Relaxed structures: amorphous SiO2/HfO2 with an oxide layer of 50% C and 50% Cs

Each slab has the added oxide between SiO2 below and HfO2 above. Learned potentials melted, quenched and relaxed it. DFT then relaxed only its middle, for up to 12 steps.

A slab (C4Cs4Hf24O106Si24), relaxed in r2SCAN:
162
Lattice="10.5 0 0 0 10.5 0 0 0 31" pbc="T T F"
O 0.493 5.216 5.411
O 2.573 7.153 5.599
O 10.473 7.84 5.854
O 10.097 2.412 6.014
Si 1.056 6.641 6.036
O 5.292 7.533 6.118
O 3.752 9.564 6.151
O 7.954 8.522 6.264
Si 0.107 3.94 6.403
O 7.368 5.939 6.478
Si 3.743 7.962 6.451
O 5.491 1.182 6.617
Si 6.806 7.455 6.734
O 10.063 10.273 6.741
Si 9.496 8.738 6.806
O 2.925 1.389 6.89
Si 4.159 0.345 7.043
Si 9.605 1.288 7.122
O 1.523 3.655 7.107
O 8.011 1.134 7.151
O 6.892 3.44 7.271
O 9.396 4.462 7.34
Si 6.64 1.864 7.548
Si 7.82 4.749 7.504
O 1.114 6.364 7.628
Si 2.595 2.684 7.78
O 3.295 7.754 8.015
O 3.906 3.559 8.099
O 6.683 7.696 8.346
O 9.544 8.254 8.367
O 10.08 1.79 8.616
O 5.128 5.672 8.567
O 4.412 10.347 8.579
Si 2.109 6.927 8.76
O 7.615 5.301 9.022
O 6.284 1.548 9.114
O 2.072 2.208 9.216
Si 4.027 4.717 9.22
Si 6.416 6.373 9.23
O 0.899 10.176 9.248
O 2.681 5.596 9.458
Si 0.796 1.261 9.574
Si 0.024 8.834 9.602
Si 5.275 0.467 9.819
O 1.192 7.713 9.829
Cs 10.208 4.649 10.509
O 4.402 4.178 10.68
O 6.068 9.852 10.693
O 4.246 1.217 10.804
O 6.22 6.676 10.758
O 9.672 9.131 10.919
O 0.481 1.586 11.095
Si 4.074 4.328 12.291
Si 6.282 9.637 12.319
Si 4.09 1.3 12.424
Si 6.318 6.56 12.381
O 2.491 4.628 12.509
Si 9.416 9.406 12.538
O 7.858 9.935 12.65
Si 0.934 1.375 12.666
O 7.847 6.136 12.711
O 2.524 0.934 12.762
O 5.152 5.473 12.815
O 5.965 8.112 12.814
O 4.419 2.828 12.896
O 5.204 0.211 12.982
O 10.449 0.098 13.072
O 10.447 5.409 13.232
O 0.717 2.823 13.339
O 9.65 7.992 13.26
Si 1.256 4.424 13.709
Si 9.184 6.427 13.742
O 1.839 4.666 15.117
O 8.772 6.321 15.225
O 5.982 6.821 16.36
O 8.011 3.224 16.641
C 6.75 7.592 16.754
Cs 4.358 3.925 17.012
Cs 0.477 6.605 17.028
O 7.479 8.405 17.164
C 8.037 4.168 17.304
Cs 10.1 0.617 17.428
O 4.278 9.223 17.445
O 5.182 0.863 17.46
O 0.202 3.471 17.531
C 4.723 10.299 17.508
C 1.331 3.456 18.039
O 7.955 5.119 17.976
O 1.971 2.311 18.249
O 1.956 4.59 18.337
O 8.736 10.469 20.029
O 6.282 3.43 20.101
O 8.731 3.392 20.107
O 3.534 3.455 20.116
O 6.289 6.946 20.114
O 1.016 7.013 20.087
O 3.484 6.969 20.052
O 8.747 6.96 20.072
O 1.001 10.381 20.061
O 3.481 10.426 20.062
O 6.277 10.43 20.149
Hf 2.322 1.727 20.391
O 1.03 3.429 20.375
Hf 2.302 5.178 20.417
Hf 7.584 5.199 20.482
Hf 2.336 8.689 20.522
Hf 7.572 8.685 20.524
Hf 7.562 1.687 20.55
Hf 4.899 3.453 21.615
Hf 4.895 6.931 21.599
Hf 10.175 6.947 21.604
Hf 10.187 10.447 21.608
Hf 4.877 10.455 21.619
Hf 10.106 3.428 21.686
O 3.786 1.69 21.853
O 9.005 1.654 21.941
O 3.786 5.209 21.865
O 9.015 5.204 21.883
O 3.784 8.691 21.918
O 9.031 8.711 21.888
O 1.059 1.592 22.074
O 6.293 1.697 22.106
O 6.317 5.194 22.068
O 1.045 5.28 22.083
O 1.059 8.703 22.096
O 6.309 8.677 22.094
O 5.149 3.448 23.774
O 10.401 3.443 23.764
O 5.148 6.944 23.774
O 10.398 6.942 23.765
O 5.149 10.445 23.772
O 10.4 10.442 23.768
O 2.43 3.44 23.968
O 7.679 3.441 23.959
O 2.429 6.943 23.97
O 7.676 6.939 23.966
O 2.429 10.441 23.971
O 7.679 10.441 23.958
Hf 6.564 1.69 24.249
Hf 1.317 5.191 24.25
Hf 1.316 1.691 24.253
Hf 6.562 5.189 24.257
Hf 1.315 8.69 24.253
Hf 6.564 8.691 24.252
Hf 9.152 3.438 25.349
Hf 9.15 10.439 25.35
Hf 3.902 3.441 25.36
Hf 3.902 6.941 25.361
Hf 9.153 6.937 25.351
Hf 3.903 10.441 25.359
O 5.199 1.694 25.726
O 10.447 1.694 25.724
O 5.199 5.192 25.736
O 10.448 5.188 25.721
O 5.201 8.693 25.73
O 10.448 8.687 25.724
O 2.756 1.691 25.785
O 8.006 1.688 25.773
O 2.756 5.192 25.78
O 8.007 5.187 25.779
O 2.758 8.692 25.784
O 8.007 8.692 25.773

A slab (C4Cs4Hf24O106Si24), relaxed in r2SCAN:
162
Lattice="10.5 0 0 0 10.5 0 0 0 30" pbc="T T F"
O 1.396 0.926 5.046
O 4.021 1.155 5.087
O 2.792 8.955 5.092
O 6.609 2.054 5.241
O 0.823 3.657 5.351
Si 2.76 0.124 5.506
O 9.337 1.757 5.493
O 4.261 6.503 5.543
O 4.731 3.863 5.616
Si 0.438 2.083 5.736
Si 5.057 2.26 5.774
O 1.676 6.366 5.94
Si 2.963 7.455 5.923
Si 7.914 2.068 6.246
O 9.622 5.495 6.152
Si 0.707 5.04 6.29
Si 5.08 5.308 6.341
O 6.716 5.609 6.354
Si 8.201 5.135 6.923
O 8.079 3.522 6.95
O 2.84 0.066 7.125
O 0.707 1.94 7.318
O 7.493 1.018 7.437
O 5.08 1.998 7.386
O 3.342 8.028 7.4
O 5.368 9.921 7.7
O 1.086 4.467 7.802
O 4.499 5.243 7.87
Si 3.788 9.513 7.893
Si 6.01 0.874 8.116
O 8.447 5.785 8.38
Si 0.792 3.009 8.521
O 9.259 8.332 9.136
O 9.858 3.066 9.244
Si 4.288 5.45 9.445
Si 8.932 6.781 9.549
O 3.534 9.522 9.477
O 1.847 2.37 9.596
O 9.496 0.618 9.678
O 6.021 1.118 9.74
O 4.25 7.009 9.799
O 2.919 4.85 10.115
O 5.524 4.741 10.233
Si 9.529 9.601 10.174
O 10.245 6.152 10.273
Si 4.068 8.413 10.527
Si 9.504 2.165 10.566
O 7.735 6.754 10.664
O 0.451 9.238 10.918
O 5.546 8.774 11.038
Si 1.744 1.85 11.142
Si 6.512 1.541 11.247
O 8.017 2.054 11.207
O 8.284 9.448 11.215
O 2.454 0.447 11.526
O 9.676 3.828 11.544
O 0.209 1.639 11.57
Si 2.664 4.576 11.705
Si 10.245 5.292 11.655
O 2.92 8.395 11.679
Si 5.536 4.411 11.823
O 5.673 2.778 11.941
Si 6.847 9.217 11.871
Si 1.737 9.508 11.85
O 2.465 2.997 12.024
O 1.315 5.348 12.222
O 6.397 0.262 12.298
Si 7.699 6.523 12.271
O 4.091 4.903 12.446
O 6.703 5.26 12.575
O 9.24 6.136 12.716
O 7.129 7.946 12.908
O 1.349 9.404 13.434
Cs 9.204 2.718 14.239
C 0.551 10.295 14.223
O 1.025 0.918 14.423
Cs 3.956 0.903 14.361
O 9.997 9.787 14.65
Cs 0.479 6.951 15.217
O 6.717 1.61 15.417
O 4.293 8.504 15.562
O 7.647 6.363 16.011
Cs 7.496 9.289 16.005
C 6.413 2.491 16.248
O 6.923 3.68 16.198
O 4.33 4.886 16.535
C 4.058 7.962 16.634
Hf 6.479 5.549 17.106
O 2.859 7.844 17.148
O 5.532 2.24 17.19
O 5.071 7.445 17.375
O 2.651 3.887 17.649
C 3.808 4.393 17.554
O 4.567 4.409 18.685
O 0.601 9.428 18.822
O 0.226 1.526 18.913
O 7.381 3.955 18.92
O 6.888 6.585 18.852
O 7.474 1.294 18.986
O 0.139 4.002 19.088
Hf 2.118 8.24 19.068
O 3.752 1.882 19.212
Hf 5.747 2.497 19.242
O 3.982 9.397 19.16
Hf 1.827 2.704 19.305
Hf 9.063 2.637 19.437
O 1.083 6.652 19.504
Hf 5.346 7.764 19.525
O 3.596 6.831 19.753
Hf 7.391 5.37 20.512
Hf 0.283 10.46 20.469
Hf 3.739 0.282 20.573
Hf 4.043 5.141 20.644
Hf 0.134 5.388 20.556
O 9.004 6.43 20.642
Hf 7.495 0.041 20.671
O 5.631 1.106 20.746
O 1.934 1.277 20.789
O 9.143 1.294 20.914
O 5.609 3.808 20.949
O 2.202 4.098 20.853
O 5.987 9.07 20.907
O 8.983 3.892 21.042
O 5.652 6.372 21.025
O 2.103 9.196 20.996
O 9.074 9.286 20.983
O 0.379 5.071 22.674
O 3.882 5.069 22.675
O 7.376 5.07 22.675
O 0.374 10.32 22.674
O 3.884 10.32 22.676
O 7.374 10.32 22.677
O 0.379 2.54 22.863
O 3.881 2.539 22.865
O 7.383 2.54 22.867
O 0.374 7.791 22.877
O 3.878 7.79 22.874
O 7.373 7.789 22.876
Hf 2.13 3.654 23.152
Hf 5.631 3.657 23.152
Hf 9.13 3.655 23.153
Hf 2.126 8.902 23.158
Hf 5.626 8.907 23.163
Hf 9.123 8.903 23.16
Hf 0.377 1.067 24.257
Hf 3.878 1.068 24.259
Hf 7.378 1.069 24.261
Hf 0.375 6.314 24.263
Hf 3.877 6.315 24.263
Hf 7.373 6.314 24.264
O 2.126 5.015 24.63
O 5.628 5.017 24.634
O 9.127 5.017 24.632
O 2.127 10.268 24.63
O 5.627 10.272 24.64
O 9.124 10.269 24.633
O 2.127 2.21 24.677
O 5.629 2.214 24.678
O 9.131 2.212 24.683
O 2.126 7.457 24.686
O 5.624 7.461 24.692
O 9.122 7.458 24.688

A slab (C4Cs4Hf24O106Si24), relaxed in r2SCAN:
162
Lattice="10.5 0 0 0 10.5 0 0 0 30" pbc="T T F"
O 1.267 0.123 5.104
O 0.49 7.967 5.209
O 6.557 0.323 5.299
O 2.345 2.781 5.276
O 9.202 10.196 5.345
O 3.813 0.568 5.416
O 9.549 5.747 5.597
Si 2.338 1.19 5.734
O 5.148 8.707 5.705
Si 0.176 9.542 5.676
O 1.743 5.409 5.761
O 7.135 4.186 5.922
O 4.388 4.452 5.989
Si 0.481 6.482 5.994
O 7.004 6.656 6.018
Si 5.132 10.328 5.961
Si 2.765 4.144 6.131
Si 7.849 10.387 6.229
Si 8.097 5.47 6.298
Si 6.256 7.944 6.636
Si 5.749 4.013 6.813
O 7.51 8.94 6.9
O 1.971 1.234 7.317
O 0.181 9.492 7.29
O 5.652 2.505 7.367
O 7.8 0.941 7.491
O 5.297 0.058 7.587
O 0.517 6.892 7.568
O 2.685 3.723 7.702
O 8.501 5.274 7.873
O 5.387 7.601 7.967
Si 6.307 1.23 8.138
O 5.978 4.854 8.203
Si 2.272 2.344 8.447
Si 0.326 8.301 8.359
Si 7.348 5.242 8.992
O 0.883 2.503 9.216
O 9.497 8.321 9.296
O 1.598 8.498 9.396
O 3.387 1.8 9.471
Si 5.748 7.499 9.511
O 7.167 6.716 9.634
O 6.32 1.415 9.76
O 7.682 4.257 10.206
O 5.955 8.962 10.17
O 4.733 6.657 10.476
Si 0.435 2.69 10.765
O 0.385 4.327 10.919
Si 9.492 8.262 10.918
Si 3.063 1.343 10.995
Si 1.711 8.98 10.96
O 2.688 10.263 11.085
O 9.645 1.974 11.219
O 9.803 6.734 11.323
Si 6.056 1.498 11.369
O 0.179 9.255 11.428
O 1.853 2.223 11.615
O 8.146 8.723 11.65
Si 6.577 9.056 11.672
O 4.469 1.673 11.752
Si 7.443 4.23 11.802
Si 10.248 5.337 11.969
Si 5.129 6.458 12.049
O 2.266 7.848 11.987
O 6.454 0.104 12.126
O 6.844 2.733 12.108
O 6.25 5.28 12.258
O 5.781 7.899 12.542
O 8.836 4.656 12.573
O 3.792 6.01 12.876
O 1.002 5.674 12.986
Si 2.285 6.701 13.134
Cs 9.317 1.299 13.741
O 10.166 8.863 14.187
Cs 3.244 3.258 14.401
O 2.266 7.113 14.676
O 7.569 9.927 15.185
O 2.438 0.046 15.342
C 10.45 8.766 15.302
C 6.384 9.983 15.5
O 5.691 0.605 15.68
O 5.648 8.905 15.782
C 1.971 0.963 16.149
O 0.861 1.471 16.11
Cs 5.931 6.024 16.124
O 0.123 5.823 16.368
O 0.225 8.665 16.433
Hf 4.087 10.009 16.622
Hf 1.992 6.712 16.661
O 2.93 1.327 17.032
O 3.05 5.193 17.042
O 8.855 4.676 17.113
O 3.103 8.363 17.111
C 9.691 5.644 17.226
Cs 8.48 1.355 17.511
O 9.54 6.427 18.238
O 4.527 10.188 18.565
O 1.603 6.853 18.742
O 6.796 6.524 18.819
O 4.23 3.153 18.853
O 6.996 3.401 18.857
O 1.69 3.189 18.965
O 1.827 10.223 19.033
O 4.113 6.733 19.056
Hf 2.987 1.542 19.241
Hf 3.137 4.877 19.2
Hf 8.01 5.048 19.177
Hf 3.05 8.465 19.293
O 9.92 1.437 20.037
O 9.782 4.862 20.25
O 9.871 8.523 20.164
Hf 0.339 6.786 20.341
Hf 5.703 3.112 20.371
Hf 5.648 6.783 20.426
Hf 0.405 3.139 20.473
Hf 0.377 10.205 20.459
Hf 5.781 10.202 20.529
O 4.456 1.357 20.594
O 4.596 4.889 20.616
O 4.448 8.613 20.688
O 1.798 5.045 20.829
O 6.96 1.366 20.866
O 1.801 1.507 20.944
O 1.776 8.35 20.904
O 6.939 8.543 20.878
O 7.068 5.01 20.953
O 0.611 3.215 22.542
O 5.857 3.221 22.547
O 0.603 6.719 22.546
O 5.854 6.715 22.533
O 0.604 10.209 22.548
O 5.857 10.21 22.541
O 3.135 3.213 22.741
O 8.384 3.217 22.736
O 3.128 6.714 22.734
O 8.382 6.717 22.745
O 3.132 10.213 22.736
O 8.383 10.218 22.749
Hf 2.02 1.463 23.027
Hf 7.271 1.467 23.031
Hf 2.019 4.964 23.025
Hf 7.268 4.967 23.026
Hf 2.014 8.464 23.03
Hf 7.27 8.466 23.026
Hf 4.603 3.214 24.13
Hf 9.854 3.217 24.125
Hf 4.605 6.714 24.117
Hf 9.853 6.716 24.133
Hf 4.603 10.211 24.123
Hf 9.855 10.215 24.135
O 0.648 1.466 24.498
O 5.896 1.464 24.499
O 0.648 4.967 24.498
O 5.897 4.971 24.498
O 0.647 8.466 24.508
O 5.896 8.461 24.494
O 3.457 1.462 24.554
O 8.708 1.473 24.559
O 3.457 4.965 24.551
O 8.706 4.965 24.555
O 3.456 8.464 24.55
O 8.705 8.467 24.56

A slab (C4Cs4Hf24O106Si24), relaxed in r2SCAN:
162
Lattice="10.5 0 0 0 10.5 0 0 0 31" pbc="T T F"
O 7.506 3.908 5.385
O 5.923 6.235 5.575
O 10.264 2.8 5.662
Si 6.281 4.722 6.146
Si 8.931 3.667 6.171
O 4.933 3.802 6.218
O 3.517 6.931 6.204
O 5.306 8.948 6.217
O 1.143 0.468 6.293
O 2.437 2.69 6.299
Si 5.055 7.336 6.44
O 4.754 1.205 6.51
O 9.44 5.187 6.481
Si 0.943 2.064 6.578
O 1.452 8.335 6.699
Si 3.985 2.627 6.847
O 1.377 5.684 7.024
Si 2.263 7.018 7.207
Si 4.836 10.209 7.175
Si 1.723 9.815 7.277
O 8.547 2.899 7.554
O 6.855 5.044 7.635
O 3.308 9.922 7.603
Si 10.419 5.594 7.702
O 5.298 7.05 8.028
O 0.447 2.175 8.147
O 3.798 2.827 8.452
O 10.167 6.987 8.479
O 5.816 10.239 8.481
Si 6.586 6.3 8.62
Si 9.658 3 8.733
O 7.691 7.498 8.685
O 1.031 9.946 8.699
O 2.628 7.058 8.787
O 10.247 4.505 8.885
O 8.606 9.648 8.984
Si 9.075 8.025 9.242
Si 7.139 10.319 9.402
O 7.206 1.434 9.641
Si 3.374 3.47 9.926
O 2.477 4.856 10.007
O 6.403 5.798 10.124
O 9.355 2.562 10.243
Si 1.424 9.442 10.207
Si 2.537 6.537 10.298
O 4.799 3.766 10.596
O 2.797 10.202 10.607
O 1.544 7.859 10.669
O 9.345 7.849 10.842
O 2.703 2.312 10.893
Si 7.896 2.254 10.855
O 6.773 9.71 10.877
O 0.139 10.029 11.038
Si 5.996 4.65 11.175
O 7.248 3.642 11.333
O 3.723 6.651 11.378
Si 2.958 0.91 11.666
O 0.641 5.558 12.04
Si 9.884 8.922 11.973
O 7.903 1.29 12.146
O 4.557 0.835 12.165
Si 7.333 10.278 12.28
C 0.712 4.556 12.632
O 5.589 5.301 12.592
O 8.552 9.375 12.788
O 2.027 0.518 12.941
Si 4.176 6.125 12.884
O 0.509 8.667 13.108
O 0.698 3.566 13.233
C 5.088 0.713 13.382
O 6.137 10.37 13.417
O 3.006 8.672 13.54
O 4.834 7.463 13.723
O 3.099 5.436 13.759
Si 1.657 9.633 13.752
C 4.044 8.345 14.305
O 4.701 1.285 14.366
O 1.333 9.938 15.268
O 4.254 8.816 15.402
O 9.599 8.48 15.707
Cs 6.001 3.726 15.912
Cs 1.122 6.192 15.876
Si 0.001 9.624 16.274
O 9.9 0.631 16.529
Cs 6.986 8.234 16.617
Cs 3.492 0.693 17.404
O 0.77 9.096 17.65
Hf 9.266 1.405 18.233
O 4.63 3.346 18.219
O 7.876 2.854 18.429
O 0.113 2.993 18.424
O 8.297 10.152 18.601
Hf 0.644 9.17 19.582
O 2.396 2.352 19.683
O 6.376 7.725 19.748
O 10.365 0.523 19.8
O 2.534 9.855 19.809
O 6.096 5.167 19.892
O 9.527 5.244 19.92
Hf 4.485 3.83 19.979
O 2.518 4.886 19.996
Hf 0.591 3.841 20.058
Hf 7.767 3.962 20.076
O 6.046 10.439 20.077
O 9.536 8.116 20.207
Hf 7.603 9.154 20.203
O 6.218 2.815 20.828
C 2.504 2.26 20.938
O 9.348 2.818 20.93
O 1.505 7.708 20.989
Hf 6.037 6.619 21.411
O 3.671 2.302 21.461
O 4.11 7.612 21.511
Hf 5.968 1.028 21.601
O 1.367 2.389 21.605
Hf 2.622 6.108 21.588
Hf 9.42 6.538 21.554
Hf 2.876 9.249 21.578
Hf 9.946 1.082 21.688
O 8.002 0.204 21.885
O 7.728 7.746 21.899
O 4.418 5.128 22.005
O 7.856 5.196 21.953
O 0.744 5.26 22.028
O 0.905 10.157 22.087
O 4.422 10.334 22.184
O 2.641 1.116 23.743
O 6.142 1.12 23.743
O 9.642 1.115 23.744
O 2.64 6.364 23.727
O 6.138 6.368 23.726
O 9.644 6.364 23.73
O 2.641 3.834 23.928
O 6.143 3.839 23.93
O 9.645 3.834 23.926
O 2.64 9.089 23.934
O 6.143 9.093 23.938
O 9.641 9.089 23.934
Hf 0.893 4.951 24.209
Hf 4.391 4.95 24.209
Hf 7.895 4.951 24.207
Hf 0.891 10.203 24.226
Hf 4.391 10.203 24.225
Hf 7.893 10.204 24.228
Hf 2.642 2.366 25.326
Hf 6.143 2.369 25.325
Hf 9.644 2.369 25.325
Hf 2.64 7.61 25.316
Hf 6.141 7.611 25.316
Hf 9.641 7.612 25.318
O 0.895 1.069 25.702
O 4.393 1.069 25.701
O 7.893 1.071 25.702
O 0.892 3.513 25.744
O 4.391 3.512 25.741
O 7.895 3.513 25.74
O 0.894 6.315 25.686
O 4.39 6.314 25.684
O 7.89 6.316 25.68
O 0.889 8.757 25.747
O 4.389 8.755 25.746
O 7.892 8.757 25.749

A slab (C4Cs4Hf24O106Si24), relaxed in r2SCAN:
162
Lattice="10.5 0 0 0 10.5 0 0 0 30" pbc="T T F"
O 0.204 5.249 5.038
O 2.096 7.242 5.171
O 9.776 2.42 5.293
O 7.091 1.838 5.438
O 10 7.893 5.393
O 7.37 8.236 5.376
O 4.869 7.239 5.507
O 8.949 10.359 5.502
Si 0.604 6.722 5.658
Si 8.625 1.405 5.924
Si 10.411 3.842 5.875
O 4.255 3.054 6.043
Si 3.409 7.758 6.016
Si 8.78 8.806 5.975
O 3.461 9.398 6.04
Si 6.324 7.329 6.229
Si 5.748 2.313 6.326
O 7.015 5.874 6.418
O 1.421 3.504 6.458
O 5.224 0.851 6.847
O 9.135 4.276 6.787
O 2.651 1.291 7.034
Si 2.862 2.906 6.964
Si 3.783 0.12 7.071
O 6.499 3.457 7.198
Si 7.624 4.631 7.242
O 0.657 6.54 7.276
O 3.221 7.095 7.494
O 8.755 1.414 7.568
O 8.639 8.682 7.623
O 6.136 8.044 7.692
Si 1.826 6.92 8.317
O 3.176 3.6 8.423
O 3.758 9.966 8.532
Si 7.291 8.768 8.582
O 7.843 4.937 8.805
O 7.026 10.352 8.83
Si 8.129 1.029 9.023
O 1.551 8.389 8.96
O 1.928 5.732 9.39
O 7.398 2.362 9.587
Si 2.744 9.307 9.58
Si 2.754 4.395 9.784
Si 7.816 3.873 10.011
O 9.202 0.473 10.13
O 7.317 8.091 10.061
O 3.652 8.307 10.462
O 2.103 10.499 10.456
O 1.845 3.413 10.704
O 9.22 3.741 10.819
O 3.979 4.893 10.75
O 6.738 4.524 11
Si 7.123 8.271 11.677
Si 9.234 0.206 11.754
Si 3.978 8.328 12.039
Si 1.859 0.069 12.058
O 8.167 9.485 12.117
O 5.591 8.681 12.154
Si 1.804 3.15 12.311
O 7.396 6.783 12.345
O 0.246 10.292 12.257
O 8.83 1.652 12.429
Si 9.258 3.245 12.383
Si 4 5.235 12.358
Si 6.984 5.191 12.448
O 2.198 1.578 12.594
O 3.703 6.826 12.602
O 2.944 9.466 12.674
O 0.298 3.4 12.87
O 2.905 4.174 12.986
O 8.138 4.218 13.132
O 5.471 5.02 13.071
Cs 5.711 1.926 14.622
O 1.637 6.807 14.757
O 10.212 5.679 15.133
O 8.637 1.216 15.423
C 0.883 6.154 15.471
Cs 4.366 7.315 15.996
O 4.205 0.018 16.081
C 8.539 2.173 16.205
Cs 9.907 9.043 16.235
O 9.529 3.056 16.309
O 4.711 4.143 16.465
O 1.147 5.862 16.758
O 7.479 2.409 16.91
O 2.365 9.497 16.869
Cs 1.934 2.458 17.045
C 3.411 10.257 17.002
Hf 9.671 4.921 17.093
O 8.142 6.101 17.111
C 4.648 4.303 17.678
O 3.535 0.247 18.227
O 3.569 4.678 18.323
O 5.672 4.101 18.517
O 0.472 4.593 18.707
O 0.759 0.447 18.761
O 8.548 0.701 18.786
O 8.402 4.24 18.813
O 3.263 7.662 18.787
O 6.04 7.852 18.835
O 0.742 7.754 18.852
O 8.541 8.008 18.858
O 6.049 0.748 18.956
Hf 7.452 6.26 19.035
Hf 7.372 2.381 19.069
Hf 1.952 6.093 19.131
Hf 2.014 9.431 19.106
Hf 7.35 9.6 19.381
O 3.577 2.503 20.185
Hf 4.611 0.825 20.35
Hf 10.066 0.82 20.318
Hf 4.641 7.721 20.32
Hf 4.572 4.203 20.431
Hf 9.895 4.171 20.409
Hf 9.913 7.849 20.416
O 8.733 2.463 20.541
O 8.808 6.086 20.507
O 3.526 9.581 20.498
O 3.441 5.915 20.576
O 6.023 5.946 20.657
O 0.69 2.568 20.832
O 6.079 2.634 20.768
O 0.822 6.047 20.824
O 0.832 9.469 20.846
O 8.79 9.602 20.77
O 6.024 9.473 20.878
O 4.9 0.774 22.482
O 10.152 0.775 22.481
O 4.9 4.274 22.484
O 10.151 4.273 22.478
O 4.901 7.773 22.48
O 10.15 7.78 22.48
O 2.179 0.778 22.675
O 7.429 0.772 22.681
O 2.179 4.277 22.677
O 7.427 4.271 22.677
O 2.178 7.779 22.672
O 7.428 7.775 22.679
Hf 1.065 2.527 22.963
Hf 6.314 2.521 22.967
Hf 1.065 6.029 22.961
Hf 6.314 6.023 22.966
Hf 1.062 9.528 22.962
Hf 6.314 9.524 22.966
Hf 3.648 0.775 24.067
Hf 8.902 0.773 24.069
Hf 3.651 4.276 24.068
Hf 8.901 4.272 24.064
Hf 3.648 7.777 24.064
Hf 8.901 7.776 24.067
O 4.945 2.524 24.441
O 10.196 2.527 24.437
O 4.947 6.028 24.44
O 10.197 6.028 24.434
O 4.939 9.524 24.434
O 10.192 9.528 24.436
O 2.503 2.528 24.492
O 7.754 2.524 24.494
O 2.505 6.029 24.488
O 7.756 6.023 24.489
O 2.498 9.528 24.491
O 7.75 9.524 24.499

A slab (C4Cs4Hf24O106Si24), relaxed in r2SCAN:
162
Lattice="10.5 0 0 0 10.5 0 0 0 30" pbc="T T F"
O 7.592 0.254 5.07
O 5.003 0.852 5.061
O 8.409 8.034 5.075
O 2.281 0.068 5.347
O 10.147 10.115 5.296
O 7.334 5.437 5.447
O 4.732 4.597 5.51
O 6.743 2.852 5.616
Si 8.635 9.6 5.598
Si 6.46 1.243 5.73
O 3.147 2.494 5.814
O 2.041 4.934 5.784
Si 3.574 0.929 5.859
O 9.927 5.965 5.88
Si 8.407 6.592 5.906
Si 6.264 4.363 6.065
Si 3.355 4.049 6.199
Si 0.918 10.482 6.245
Si 0.693 5.272 6.651
O 0.814 1.424 6.967
O 8.428 9.501 7.207
O 3.861 0.274 7.334
O 6.341 0.931 7.323
O 0.218 3.897 7.316
O 7.872 6.981 7.398
O 0.94 9.397 7.449
O 5.873 8.886 7.514
O 6.105 4.55 7.697
O 3.555 4.084 7.824
O 1.153 6.205 7.879
Si 7.405 8.448 7.902
Si 5.293 10.36 7.975
Si 0.314 2.493 8.057
O 9.287 2.164 8.45
Si 4.897 4.13 8.738
Si 0.511 9.339 8.999
O 5.352 2.71 9.354
Si 0.764 6.505 9.394
O 10.444 7.888 9.39
O 9.818 10.32 9.427
O 1.169 2.365 9.469
O 7.571 8.605 9.481
O 5.066 10.36 9.555
Si 9.001 1.173 9.687
O 1.862 9.69 9.845
O 7.422 1.123 9.902
O 4.672 5.08 10.03
O 10.445 5.333 10.158
O 2.135 6.768 10.216
Si 6.41 2.253 10.483
O 5.689 7.368 10.661
Si 0.737 2.122 11.049
Si 7.09 8.179 10.987
O 9.663 1.739 11.059
O 7.282 3.44 11.099
Si 5.232 10.422 11.151
Si 5.056 6.047 11.283
Si 2.24 9.925 11.393
O 5.534 1.469 11.61
Si 0.041 4.939 11.744
O 6.45 9.551 11.709
O 1.532 0.867 11.775
Si 2.203 6.955 11.822
O 3.796 10.06 11.782
O 0.855 3.515 11.865
O 8.176 7.557 11.899
O 3.715 6.445 12.177
O 1.853 8.534 12.205
O 6.168 5.385 12.274
Si 7.484 4.421 12.378
O 9.052 4.869 12.366
O 1.012 6.045 12.477
Cs 9.229 9.656 13.428
O 7.234 3.776 13.856
O 8.778 2.101 14
O 4.938 8.341 14.471
C 8.088 2.921 14.634
Cs 5.374 1.367 14.799
C 3.976 7.784 14.777
O 2.972 7.225 15.019
O 7.916 3.08 15.853
O 7.391 9.658 15.949
Cs 8.089 6.114 16.255
O 2.414 4.788 16.517
Cs 10.005 1.006 16.949
C 1.421 4.209 17.145
O 0.235 4.68 17.06
C 6.816 9.701 17.055
O 4.389 7.634 17.33
O 6.19 0.308 17.43
Hf 2.731 6.641 17.43
O 1.303 7.98 17.488
O 6.833 8.717 17.893
O 1.632 3.266 17.986
O 6.638 5.946 19.032
O 9.578 9.329 19.003
O 4.227 2.59 19.147
O 6.733 2.672 19.134
O 9.496 2.761 19.1
O 4.072 5.87 19.051
O 1.559 5.986 19.075
O 9.46 6.101 19.096
Hf 5.442 7.696 19.128
Hf 0.245 7.755 19.211
Hf 5.521 0.963 19.289
Hf 0.136 4.338 19.345
O 4.492 9.62 19.257
Hf 5.611 4.277 19.605
O 1.985 0.736 20.271
O 7.113 0.551 20.373
O 1.836 8.05 20.463
O 7.093 7.987 20.49
Hf 8.271 2.488 20.596
Hf 8.097 6.146 20.637
Hf 8.495 9.573 20.647
Hf 2.906 2.438 20.661
O 1.739 4.092 20.664
Hf 2.878 5.997 20.678
Hf 3.081 9.636 20.683
O 7.039 4.347 20.988
O 4.317 7.646 21.011
O 4.411 0.883 21.148
O 4.27 4.36 21.146
O 9.555 4.383 21.108
O 9.608 7.75 21.139
O 9.478 0.837 21.192
O 3.165 2.558 22.764
O 8.414 2.562 22.775
O 3.162 6.062 22.768
O 8.409 6.064 22.781
O 3.16 9.553 22.764
O 8.408 9.557 22.777
O 0.441 2.559 22.969
O 5.694 2.557 22.965
O 0.438 6.059 22.969
O 5.692 6.058 22.962
O 0.437 9.555 22.973
O 5.689 9.555 22.97
Hf 4.58 0.806 23.247
Hf 4.578 4.307 23.247
Hf 4.575 7.805 23.25
Hf 9.828 0.807 23.259
Hf 9.826 4.308 23.262
Hf 9.822 7.807 23.264
Hf 1.918 2.555 24.352
Hf 7.163 2.556 24.359
Hf 1.913 6.056 24.355
Hf 7.158 6.056 24.362
Hf 1.917 9.553 24.354
Hf 7.162 9.555 24.362
O 3.211 0.804 24.718
O 8.458 0.809 24.73
O 3.211 4.303 24.721
O 8.458 4.304 24.736
O 3.211 7.809 24.728
O 8.458 7.811 24.742
O 0.771 0.807 24.782
O 6.016 0.808 24.781
O 0.77 4.309 24.783
O 6.015 4.309 24.779
O 0.769 7.804 24.786
O 6.015 7.803 24.781
